Relaxed crystal structures

Sr8Fe8O23 (I4/mmm), relaxed in r2SCAN:
{"group": "I4/mmm", "cell": {"a": 10.882, "c": 7.669}, "sites": [["Sr", "8i", 0.2512, 0, 0], ["Sr", "8j", 0.2418, 0.5, 0], ["Fe", "4d", 0, 0.5, 0.25], ["Fe", "4e", 0, 0, 0.2453], ["Fe", "8f", 0.25, 0.25, 0.25], ["O", "2a", 0, 0, 0], ["O", "4c", 0, 0.5, 0], ["O", "8h", 0.2391, 0.2391, 0], ["O", "16k", 0.123, 0.623, 0.25], ["O", "16m", 0.1191, 0.1191, 0.2768]]}

Sr3Cr2O7 (I4/mmm), relaxed in r2SCAN:
{"group": "I4/mmm", "cell": {"a": 3.782, "c": 20.339}, "sites": [["Sr", "2a", 0, 0, 0], ["Sr", "4e", 0, 0, 0.1849], ["Cr", "4e", 0, 0, 0.4037], ["O", "2b", 0, 0, 0.5], ["O", "4e", 0, 0, 0.3078], ["O", "8g", 0, 0.5, 0.0957]]}
